Relaxed point defects in GaZn2O2N (P63mc)

Each is one defect in a periodic cell, named by the atoms that it adds and removes. Nearby atoms may have rearranged, and its site needn't be the most stable one. Unless it was free, the lattice is the bulk crystal's, which may come from another functional.

Ga in place of one N atom (Ga19N17O36Zn36, charge +4), loosely relaxed in r2SCAN+rVV10:
108
Lattice="9.5914 0 0 4.7957 8.3064 0 0 0 15.6509" pbc="T T T"
Ga 6.396 1.855 0.003
Ga 4.805 4.609 0.014
Ga 7.984 4.612 -0.002
Ga 11.233 4.62 0.002
Ga 12.805 7.346 0.005
Ga 9.608 7.376 0.016
O 3.32 1.894 1.909
O 6.415 7.243 1.908
O 6.404 1.872 1.98
O 4.797 4.611 1.953
O 7.97 4.593 1.978
O 11.236 4.616 1.984
O 12.806 7.34 1.986
O 9.61 7.37 1.966
O 9.666 1.792 2.07
Zn 1.914 0.734 2.387
Zn 7.933 0.869 2.419
Zn 9.604 3.754 2.365
Zn 4.843 0.895 2.651
Zn 3.236 3.694 2.668
Zn 6.362 3.708 2.665
Zn 4.81 6.422 2.667
Zn 8.04 6.428 2.657
Zn 11.195 6.452 2.674
Zn 9.865 1.702 4.041
O 1.844 0.779 4.405
O 4.838 0.894 4.588
O 3.168 3.691 4.604
O 6.36 3.714 4.609
O 8.038 6.437 4.592
O 4.782 6.485 4.603
O 11.206 6.451 4.619
O 8.162 1.066 4.844
O 9.55 3.47 4.872
Zn 3.244 1.85 5.277
Zn 6.305 1.894 5.287
Zn 4.748 4.643 5.335
Zn 11.199 4.616 5.339
Zn 7.91 4.668 5.296
Zn 6.413 7.34 5.28
Zn 9.608 7.374 5.33
Zn 12.793 7.374 5.339
Ga 8.985 2.185 6.25
N 3.179 1.886 7.272
N 6.379 1.881 7.301
N 4.774 4.626 7.327
N 7.956 4.605 7.309
N 11.188 4.633 7.334
N 6.353 7.378 7.274
N 9.575 7.39 7.322
N 12.771 7.373 7.333
Ga 1.758 0.83 7.883
Ga 4.754 0.917 7.853
Ga 3.189 3.716 7.883
Ga 6.343 3.721 7.907
Ga 4.773 6.455 7.882
Ga 7.973 6.494 7.852
Ga 11.167 6.474 7.877
Ga 7.721 0.766 8.034
Ga 9.591 4.013 8.04
O 1.54 0.958 9.733
O 4.774 0.946 9.759
O 7.976 0.944 9.839
O 3.166 3.701 9.787
O 6.381 3.699 9.799
O 9.565 3.695 9.843
O 4.773 6.486 9.787
O 7.964 6.467 9.759
O 11.171 6.472 9.787
Zn 3.178 1.865 10.52
Zn 4.768 4.634 10.508
Zn 6.371 7.394 10.519
Zn 9.564 7.401 10.506
Zn 6.331 1.881 10.572
Zn 9.576 1.855 10.602
Zn 11.202 4.649 10.572
Zn 7.931 4.654 10.574
Zn 12.767 7.359 10.57
O 3.203 1.837 12.424
O 4.804 4.608 12.414
O 6.403 7.38 12.424
O 9.599 7.378 12.412
O 6.41 1.836 12.467
O 9.602 1.839 12.501
O 8.007 4.603 12.468
O 11.184 4.609 12.468
O 12.79 7.387 12.466
Zn 1.629 0.902 13.179
Zn 4.801 0.901 13.163
Zn 7.993 0.91 13.215
Zn 3.214 3.691 13.155
Zn 6.388 3.691 13.172
Zn 9.599 3.694 13.217
Zn 4.802 6.442 13.157
Zn 8.013 6.465 13.161
Zn 11.183 6.463 13.177
N 4.826 0.907 15.147
N 3.215 3.694 15.137
N 4.803 6.445 15.139
N 8.025 6.444 15.145
N 1.639 0.899 15.193
N 8.014 0.913 15.234
N 6.4 3.689 15.159
N 9.611 3.677 15.24
N 11.201 6.456 15.166
Ga 9.635 1.817 15.628
Ga 3.251 1.858 15.614
Ga 6.412 7.329 15.613

Ga in place of one N atom (Ga19N17O36Zn36, charge -2), loosely relaxed in r2SCAN+rVV10:
108
Lattice="9.5914 0 0 4.7957 8.3064 0 0 0 15.6509" pbc="T T T"
Ga 4.795 4.617 0.037
Ga 9.592 7.383 0.036
O 9.597 1.841 1.914
O 3.254 1.872 1.893
O 6.346 1.874 1.893
O 7.941 4.638 1.894
O 11.247 4.64 1.893
O 6.399 7.318 1.892
O 12.792 7.319 1.892
O 4.797 4.612 1.959
O 9.596 7.377 1.967
Zn 1.673 0.877 2.481
Zn 7.93 0.879 2.479
Zn 9.595 3.765 2.476
Zn 4.802 0.923 2.721
Zn 3.199 3.683 2.699
Zn 6.397 3.685 2.699
Zn 7.992 6.449 2.723
Zn 4.8 6.46 2.698
Zn 11.201 6.451 2.728
O 1.735 0.855 4.368
O 7.858 0.859 4.366
O 9.588 3.855 4.364
O 4.799 0.924 4.63
O 3.193 3.683 4.613
O 6.397 3.688 4.614
O 4.801 6.478 4.611
O 7.988 6.459 4.631
O 11.209 6.456 4.637
Zn 9.588 1.863 4.696
Zn 3.147 1.821 5.38
Zn 6.445 1.825 5.376
Zn 4.791 4.626 5.355
Zn 8.036 4.582 5.37
Zn 11.141 4.574 5.369
Zn 9.597 7.379 5.366
Zn 6.389 7.456 5.377
Zn 12.804 7.465 5.374
Ga 9.615 1.807 6.894
N 4.786 4.622 7.348
N 3.304 1.837 7.367
N 6.314 1.848 7.363
N 7.956 4.665 7.356
N 11.213 4.654 7.355
N 6.454 7.299 7.363
N 12.757 7.335 7.359
N 9.603 7.369 7.372
Ga 3.184 3.679 7.837
Ga 6.391 3.691 7.837
Ga 4.799 6.483 7.836
Ga 1.742 0.846 7.916
Ga 4.812 0.896 7.894
Ga 7.878 0.884 7.936
Ga 9.573 3.784 7.923
Ga 8.016 6.445 7.889
Ga 11.198 6.448 7.873
O 4.8 0.912 9.846
O 3.195 3.689 9.802
O 6.388 3.695 9.803
O 4.797 6.467 9.802
O 8.004 6.457 9.842
O 11.185 6.458 9.833
O 1.668 0.884 9.896
O 7.923 0.892 9.908
O 9.584 3.756 9.896
Zn 9.597 1.837 10.365
Zn 4.788 4.622 10.443
Zn 3.221 1.865 10.511
Zn 6.367 1.875 10.521
Zn 7.961 4.619 10.517
Zn 11.211 4.62 10.505
Zn 6.393 7.353 10.509
Zn 9.597 7.378 10.503
Zn 12.79 7.355 10.506
O 9.594 1.841 12.37
O 4.795 4.614 12.387
O 11.202 4.614 12.447
O 6.394 7.368 12.45
O 9.594 7.381 12.437
O 12.793 7.37 12.448
O 3.21 1.851 12.451
O 6.384 1.855 12.459
O 7.98 4.615 12.456
Zn 1.589 0.927 13.109
Zn 8.008 0.928 13.107
Zn 3.217 3.7 13.139
Zn 6.373 3.703 13.147
Zn 9.593 3.67 13.108
Zn 4.798 6.437 13.139
Zn 8.004 6.463 13.149
Zn 11.185 6.46 13.146
Zn 4.797 0.907 13.151
N 1.602 0.922 15.124
N 4.794 0.91 15.133
N 7.987 0.924 15.124
N 3.207 3.701 15.122
N 6.382 3.701 15.126
N 9.589 3.697 15.125
N 4.794 6.45 15.121
N 8.003 6.47 15.13
N 11.18 6.468 15.129
Ga 9.592 1.846 15.623
Ga 3.211 1.856 15.627
Ga 6.378 1.856 15.627
Ga 7.977 4.626 15.627
Ga 11.203 4.623 15.626
Ga 6.393 7.368 15.626
Ga 12.788 7.37 15.625

Ga in place of one N atom (Ga19N17O36Zn36, charge +3, atomic moments summing to 0.7 μB), loosely relaxed in r2SCAN+rVV10:
108
Lattice="9.5914 0 0 4.7957 8.3064 0 0 0 15.6509" pbc="T T T"
Ga 3.239 1.874 0.003
Ga 6.417 1.861 0.033
Ga 9.624 1.871 0.045
Ga 4.807 4.621 0.02
Ga 9.604 7.397 0.016
Ga 12.814 7.403 0.03
O 7.907 4.672 1.905
O 11.302 4.694 1.917
O 6.397 7.315 1.932
O 3.287 1.88 1.953
O 6.454 1.852 2.008
O 4.806 4.611 1.96
O 9.605 7.387 1.964
O 12.834 7.433 2.002
O 9.671 1.906 2.114
Zn 9.6 3.954 2.351
Zn 1.787 0.814 2.475
Zn 4.852 0.918 2.662
Zn 8.019 0.933 2.659
Zn 3.228 3.706 2.667
Zn 6.385 3.704 2.666
Zn 4.803 6.432 2.662
Zn 8.016 6.476 2.667
Zn 11.224 6.512 2.657
Zn 9.977 2.181 4.196
O 9.608 3.999 4.368
O 1.698 0.88 4.503
O 4.855 0.929 4.609
O 3.174 3.681 4.604
O 6.397 3.691 4.609
O 4.782 6.448 4.604
O 7.987 6.505 4.597
O 11.227 6.566 4.593
O 8.238 1.075 4.835
Zn 3.253 1.843 5.304
Zn 6.376 1.884 5.335
Zn 4.784 4.603 5.331
Zn 7.973 4.662 5.276
Zn 11.227 4.716 5.281
Zn 6.372 7.362 5.29
Zn 9.589 7.388 5.325
Zn 12.821 7.365 5.354
Ga 9.155 1.737 6.438
N 3.159 1.814 7.298
N 6.403 1.796 7.345
N 4.778 4.545 7.325
N 7.932 4.596 7.278
N 11.195 4.592 7.268
N 6.336 7.313 7.29
N 9.559 7.342 7.321
N 12.743 7.255 7.345
Ga 9.577 3.878 7.833
Ga 1.729 0.755 7.921
Ga 4.757 0.864 7.859
Ga 3.171 3.661 7.856
Ga 6.368 3.655 7.886
Ga 4.763 6.372 7.887
Ga 7.963 6.436 7.85
Ga 11.13 6.396 7.873
Ga 7.738 0.644 8.1
O 9.556 3.612 9.699
O 1.54 0.895 9.77
O 4.756 0.902 9.768
O 6.378 3.647 9.79
O 3.154 3.653 9.77
O 4.766 6.424 9.795
O 7.953 6.427 9.765
O 11.148 6.406 9.788
O 7.934 0.847 9.912
Zn 3.162 1.824 10.529
Zn 4.763 4.568 10.504
Zn 7.967 4.582 10.512
Zn 11.147 4.558 10.52
Zn 6.355 7.33 10.541
Zn 9.554 7.358 10.502
Zn 6.311 1.833 10.577
Zn 9.55 1.817 10.561
Zn 12.75 7.255 10.598
O 3.196 1.828 12.434
O 4.802 4.605 12.413
O 8.009 4.6 12.422
O 11.178 4.608 12.429
O 6.389 7.39 12.442
O 9.599 7.385 12.41
O 6.403 1.833 12.471
O 9.599 1.851 12.463
O 12.796 7.381 12.486
Zn 3.205 3.685 13.146
Zn 8.006 6.461 13.135
Zn 1.604 0.919 13.198
Zn 4.8 0.905 13.179
Zn 8.004 0.92 13.209
Zn 6.394 3.687 13.165
Zn 9.595 3.691 13.206
Zn 4.802 6.434 13.177
Zn 11.18 6.462 13.171
N 3.217 3.705 15.129
N 6.395 3.695 15.149
N 8.011 6.488 15.118
N 1.621 0.94 15.206
N 4.824 0.936 15.168
N 8.031 0.952 15.213
N 9.607 3.723 15.22
N 4.802 6.464 15.161
N 11.212 6.5 15.156
Ga 7.966 4.652 15.616
Ga 11.242 4.658 15.625
Ga 6.404 7.373 15.638

Ga in place of one N atom (Ga19N17O36Zn36, charge +1, atomic moments summing to 0.7 μB), loosely relaxed in r2SCAN+rVV10:
108
Lattice="9.5914 0 0 4.7957 8.3064 0 0 0 15.6509" pbc="T T T"
Ga 6.421 1.859 0.04
Ga 4.804 4.623 0.021
Ga 9.602 7.399 0.018
Ga 12.813 7.413 0.039
Ga 9.616 1.869 0.059
O 3.308 1.895 1.91
O 7.918 4.673 1.888
O 11.311 4.698 1.895
O 6.404 7.31 1.899
O 6.466 1.845 1.997
O 4.813 4.619 1.956
O 9.607 7.391 1.96
O 12.832 7.448 1.995
O 9.664 1.902 2.085
Zn 1.778 0.836 2.424
Zn 9.611 3.92 2.362
Zn 4.85 0.928 2.682
Zn 3.228 3.705 2.675
Zn 6.399 3.701 2.673
Zn 4.809 6.451 2.674
Zn 8.014 6.474 2.682
Zn 11.228 6.507 2.678
Zn 8.027 0.94 2.756
O 9.625 4.047 4.307
O 1.803 0.837 4.373
Zn 10.019 2.179 4.363
O 4.871 0.939 4.616
O 3.175 3.678 4.604
O 6.398 3.684 4.604
O 4.791 6.455 4.608
O 7.996 6.497 4.6
O 11.244 6.566 4.605
O 8.194 1.043 4.797
Zn 3.238 1.826 5.337
Zn 4.789 4.604 5.339
Zn 7.998 4.64 5.294
Zn 11.211 4.707 5.32
Zn 6.387 7.399 5.314
Zn 9.595 7.391 5.343
Zn 6.423 1.867 5.385
Zn 12.832 7.397 5.408
Ga 9.392 1.746 6.558
N 3.128 1.785 7.333
N 4.741 4.528 7.331
N 7.886 4.639 7.289
N 11.172 4.622 7.302
N 6.353 7.247 7.307
N 9.55 7.349 7.343
N 6.361 1.786 7.38
N 12.729 7.266 7.39
Ga 9.519 3.813 7.755
Ga 1.617 0.724 7.88
Ga 4.746 0.872 7.878
Ga 3.128 3.644 7.85
Ga 6.354 3.65 7.864
Ga 4.746 6.365 7.87
Ga 7.964 6.428 7.871
Ga 11.128 6.416 7.899
Ga 7.873 0.741 8.062
O 9.543 3.632 9.7
O 1.535 0.875 9.779
O 4.736 0.9 9.801
O 3.141 3.652 9.786
O 6.365 3.652 9.795
O 4.758 6.413 9.802
O 7.954 6.427 9.802
O 11.134 6.408 9.827
O 7.905 0.844 9.938
Zn 3.131 1.815 10.503
Zn 9.534 1.821 10.504
Zn 11.118 4.55 10.499
Zn 4.752 4.561 10.49
Zn 7.968 4.569 10.495
Zn 6.345 7.328 10.523
Zn 9.548 7.362 10.506
Zn 6.305 1.831 10.555
Zn 12.745 7.271 10.568
O 3.192 1.828 12.428
O 9.598 1.851 12.432
O 4.803 4.607 12.412
O 8.002 4.598 12.423
O 11.175 4.611 12.426
O 6.385 7.386 12.441
O 9.599 7.388 12.425
O 6.397 1.839 12.467
O 12.796 7.376 12.477
Zn 3.203 3.688 13.121
Zn 8.003 6.458 13.119
Zn 1.593 0.922 13.174
Zn 4.799 0.913 13.17
Zn 8.005 0.922 13.176
Zn 6.391 3.686 13.161
Zn 9.593 3.682 13.183
Zn 4.797 6.434 13.169
Zn 11.185 6.462 13.165
N 3.217 3.711 15.106
N 6.394 3.696 15.146
N 8.013 6.487 15.104
N 1.618 0.943 15.188
N 4.829 0.936 15.158
N 8.029 0.953 15.184
N 9.609 3.72 15.199
N 4.797 6.466 15.154
N 11.212 6.505 15.153
Ga 3.243 1.879 15.628
Ga 7.971 4.651 15.614
Ga 11.241 4.66 15.617
Ga 6.405 7.372 15.622

Ga in place of one N atom (Ga19N17O36Zn36, charge -1, atomic moments summing to 0.8 μB), loosely relaxed in r2SCAN+rVV10:
108
Lattice="9.5914 0 0 4.7957 8.3064 0 0 0 15.6509" pbc="T T T"
Ga 4.795 4.615 0.039
Ga 9.591 7.386 0.034
O 9.594 1.842 1.94
O 3.25 1.87 1.906
O 6.347 1.874 1.901
O 7.941 4.639 1.9
O 11.247 4.638 1.897
O 6.397 7.321 1.904
O 12.795 7.319 1.896
O 4.8 4.608 1.964
O 9.594 7.381 1.967
Zn 1.672 0.877 2.485
Zn 7.924 0.875 2.476
Zn 9.595 3.772 2.472
Zn 4.802 0.923 2.71
Zn 3.2 3.686 2.69
Zn 6.399 3.686 2.694
Zn 4.799 6.455 2.687
Zn 7.994 6.451 2.708
Zn 11.198 6.453 2.702
O 7.86 0.847 4.371
O 1.715 0.858 4.386
O 9.593 3.856 4.367
O 4.794 0.929 4.628
O 3.195 3.685 4.611
O 6.408 3.683 4.615
O 4.8 6.463 4.608
O 7.984 6.462 4.624
O 11.2 6.46 4.615
Zn 9.576 1.865 4.661
Zn 3.149 1.826 5.346
Zn 6.443 1.82 5.349
Zn 4.799 4.614 5.342
Zn 11.15 4.591 5.349
Zn 6.384 7.438 5.348
Zn 9.596 7.379 5.344
Zn 12.797 7.437 5.347
Zn 8.039 4.591 5.353
Ga 9.59 1.849 6.871
N 3.232 1.836 7.35
N 4.814 4.59 7.34
N 7.986 4.658 7.348
N 11.242 4.68 7.337
N 6.42 7.328 7.345
N 12.762 7.293 7.335
N 6.373 1.825 7.352
N 9.591 7.385 7.352
Ga 3.194 3.693 7.839
Ga 6.424 3.679 7.839
Ga 4.797 6.445 7.837
Ga 4.801 0.914 7.861
Ga 9.636 3.827 7.941
Ga 8.003 6.458 7.864
Ga 11.181 6.462 7.868
Ga 1.711 0.824 7.994
Ga 7.911 0.788 7.955
O 4.789 0.927 9.807
O 3.193 3.692 9.793
O 6.402 3.688 9.792
O 4.794 6.458 9.792
O 7.988 6.472 9.813
O 11.18 6.47 9.819
O 1.649 0.889 9.917
O 7.939 0.882 9.896
O 9.593 3.768 9.896
Zn 9.582 1.862 10.422
Zn 3.223 1.875 10.53
Zn 6.368 1.863 10.514
Zn 4.798 4.61 10.45
Zn 7.964 4.636 10.517
Zn 11.22 4.636 10.523
Zn 6.38 7.34 10.538
Zn 12.792 7.341 10.529
Zn 9.585 7.391 10.495
O 6.386 1.849 12.445
O 9.592 1.846 12.397
O 4.798 4.61 12.385
O 7.984 4.619 12.449
O 9.591 7.384 12.423
O 3.206 1.851 12.456
O 11.203 4.616 12.454
O 6.392 7.371 12.462
O 12.794 7.37 12.457
Zn 1.59 0.927 13.136
Zn 8.002 0.926 13.13
Zn 6.379 3.698 13.147
Zn 9.592 3.681 13.133
Zn 4.798 0.907 13.158
Zn 3.22 3.701 13.153
Zn 4.797 6.43 13.157
Zn 8.008 6.465 13.158
Zn 11.179 6.465 13.153
N 1.6 0.924 15.144
N 4.793 0.914 15.136
N 7.988 0.925 15.141
N 3.207 3.699 15.131
N 6.381 3.701 15.125
N 9.589 3.698 15.143
N 4.795 6.449 15.133
N 8.002 6.47 15.136
N 11.178 6.47 15.132
Ga 9.59 1.848 15.644
Ga 3.211 1.856 15.637
Ga 6.377 1.858 15.632
Ga 7.974 4.626 15.631
Ga 11.205 4.626 15.629
Ga 6.393 7.369 15.635
Ga 12.788 7.369 15.628

Ga in place of one Zn atom (Ga19N18O36Zn35, charge +1), loosely relaxed in r2SCAN+rVV10:
108
Lattice="9.5914 0 0 4.7957 8.3064 0 0 0 15.6509" pbc="T T T"
Ga 6.391 1.849 0.006
Ga 9.589 1.848 0.004
Ga 3.196 1.85 0.007
Ga 4.794 4.618 0.002
Ga 7.989 4.617 0.007
Ga 11.189 4.617 0.007
Ga 6.392 7.383 0.006
Ga 9.59 7.387 0.001
Ga 12.786 7.384 0.006
O 4.798 4.611 1.944
O 9.593 7.381 1.944
O 3.196 1.842 1.956
O 6.4 1.841 1.955
O 9.593 1.844 1.959
O 7.999 4.609 1.956
O 11.189 4.609 1.956
O 6.395 7.384 1.955
O 12.791 7.385 1.955
Zn 1.603 0.918 2.622
Zn 4.798 0.916 2.633
Zn 7.992 0.918 2.623
Zn 3.204 3.691 2.637
Zn 6.392 3.69 2.636
Zn 9.594 3.692 2.625
Zn 4.798 6.45 2.638
Zn 7.998 6.459 2.631
Zn 11.19 6.459 2.631
O 4.794 0.92 4.573
O 1.515 0.971 4.604
O 8.074 0.97 4.605
O 9.591 3.596 4.606
O 3.189 3.69 4.575
O 6.401 3.689 4.574
O 4.793 6.469 4.575
O 7.995 6.463 4.572
O 11.184 6.463 4.571
Ga 9.59 1.846 5.295
Zn 3.216 1.858 5.317
Zn 6.367 1.86 5.319
Zn 4.794 4.616 5.31
Zn 7.97 4.632 5.318
Zn 11.208 4.633 5.318
Zn 6.394 7.359 5.316
Zn 9.589 7.386 5.325
Zn 12.782 7.362 5.316
N 9.594 1.843 7.215
N 3.199 1.844 7.302
N 6.397 1.842 7.302
N 4.8 4.61 7.301
N 7.994 4.61 7.302
N 11.193 4.61 7.301
N 6.395 7.377 7.301
N 9.594 7.379 7.311
N 12.791 7.379 7.3
Ga 1.615 0.91 7.831
Ga 4.797 0.917 7.843
Ga 7.981 0.91 7.831
Ga 3.203 3.691 7.84
Ga 6.394 3.688 7.842
Ga 9.593 3.705 7.833
Ga 4.796 6.453 7.839
Ga 7.996 6.458 7.844
Ga 11.191 6.458 7.843
O 1.585 0.932 9.748
O 8.002 0.932 9.749
O 4.793 0.926 9.771
O 3.194 3.693 9.768
O 6.394 3.694 9.769
O 9.59 3.681 9.75
O 4.794 6.464 9.767
O 7.99 6.462 9.771
O 11.189 6.462 9.771
Zn 3.191 1.848 10.488
Zn 6.394 1.849 10.488
Zn 9.588 1.849 10.5
Zn 4.793 4.618 10.49
Zn 7.992 4.616 10.488
Zn 11.186 4.616 10.488
Zn 6.39 7.39 10.487
Zn 9.589 7.387 10.493
Zn 12.787 7.389 10.487
O 3.195 1.842 12.413
O 6.398 1.842 12.413
O 9.592 1.843 12.419
O 4.797 4.612 12.416
O 7.997 4.61 12.414
O 11.188 4.61 12.413
O 6.395 7.384 12.413
O 9.592 7.381 12.418
O 12.79 7.384 12.412
Zn 4.798 0.921 13.147
Zn 3.198 3.687 13.148
Zn 6.397 3.687 13.148
Zn 4.797 6.458 13.148
Zn 7.993 6.456 13.148
Zn 11.193 6.456 13.147
Zn 1.601 0.918 13.154
Zn 7.993 0.918 13.154
Zn 9.593 3.689 13.155
N 4.792 0.928 15.144
N 3.194 3.695 15.144
N 6.392 3.694 15.144
N 4.792 6.464 15.144
N 7.99 6.463 15.144
N 11.188 6.462 15.144
N 1.597 0.925 15.151
N 7.99 0.925 15.15
N 9.589 3.695 15.15

Ga in place of one Zn atom (Ga19N18O36Zn35, charge -1), relaxed in r2SCAN+rVV10:
108
Lattice="9.5914 0 0 4.7957 8.3064 0 0 0 15.6509" pbc="T T T"
Ga 3.194 1.851 0.004
Ga 6.389 1.851 0.004
Ga 9.588 1.85 0.001
Ga 4.792 4.619 0.004
Ga 7.988 4.62 0.005
Ga 11.188 4.619 0.006
Ga 6.39 7.385 0.004
Ga 9.587 7.389 0
Ga 12.783 7.386 0.006
O 3.196 1.844 1.934
O 6.395 1.844 1.934
O 9.591 1.844 1.933
O 4.795 4.614 1.93
O 7.993 4.613 1.935
O 11.188 4.613 1.936
O 6.393 7.383 1.934
O 9.591 7.381 1.926
O 12.788 7.384 1.936
Zn 1.602 0.919 2.645
Zn 7.99 0.92 2.646
Zn 9.59 3.692 2.645
Zn 4.795 0.917 2.657
Zn 3.2 3.69 2.66
Zn 6.391 3.691 2.659
Zn 4.796 6.456 2.661
Zn 7.995 6.461 2.657
Zn 11.186 6.461 2.657
O 4.801 0.914 4.589
O 1.533 0.96 4.615
O 8.066 0.959 4.615
O 9.595 3.605 4.614
O 3.197 3.685 4.592
O 6.402 3.686 4.591
O 4.8 6.462 4.592
O 8.001 6.456 4.59
O 11.193 6.456 4.591
Zn 3.218 1.847 5.323
Zn 6.38 1.85 5.323
Ga 9.595 1.841 5.295
Zn 4.799 4.612 5.318
Zn 7.982 4.621 5.323
Zn 11.207 4.621 5.323
Zn 6.403 7.363 5.322
Zn 9.595 7.38 5.329
Zn 12.789 7.364 5.322
N 9.591 1.844 7.242
N 3.197 1.846 7.324
N 6.394 1.846 7.324
N 4.796 4.614 7.323
N 7.992 4.612 7.324
N 11.19 4.613 7.323
N 6.394 7.381 7.323
N 9.592 7.381 7.331
N 12.789 7.382 7.322
Ga 1.611 0.914 7.835
Ga 4.796 0.919 7.844
Ga 7.981 0.914 7.835
Ga 3.199 3.692 7.843
Ga 6.393 3.691 7.843
Ga 9.592 3.701 7.835
Ga 4.796 6.457 7.842
Ga 7.995 6.459 7.844
Ga 11.19 6.459 7.844
O 1.589 0.928 9.764
O 4.795 0.923 9.782
O 8.002 0.928 9.764
O 3.197 3.693 9.781
O 6.394 3.692 9.781
O 9.592 3.681 9.764
O 4.795 6.46 9.78
O 7.992 6.46 9.783
O 11.19 6.46 9.783
Zn 3.194 1.847 10.472
Zn 6.396 1.847 10.472
Zn 9.59 1.847 10.486
Zn 4.795 4.616 10.479
Zn 7.994 4.614 10.473
Zn 11.188 4.614 10.474
Zn 6.393 7.387 10.472
Zn 9.59 7.385 10.478
Zn 12.789 7.387 10.473
O 3.194 1.845 12.403
O 6.396 1.845 12.403
O 9.59 1.846 12.412
O 4.794 4.615 12.41
O 7.994 4.613 12.404
O 11.187 4.613 12.404
O 6.392 7.385 12.403
O 9.59 7.383 12.409
O 12.788 7.385 12.404
Zn 1.6 0.92 13.139
Zn 4.796 0.923 13.132
Zn 7.991 0.92 13.14
Zn 3.196 3.689 13.135
Zn 6.396 3.689 13.135
Zn 9.591 3.692 13.14
Zn 4.796 6.46 13.135
Zn 7.991 6.458 13.133
Zn 11.191 6.458 13.134
N 1.595 0.926 15.125
N 4.791 0.929 15.12
N 7.988 0.926 15.127
N 3.193 3.697 15.122
N 6.39 3.697 15.122
N 9.588 3.697 15.127
N 4.79 6.466 15.123
N 7.988 6.464 15.12
N 11.185 6.464 15.122
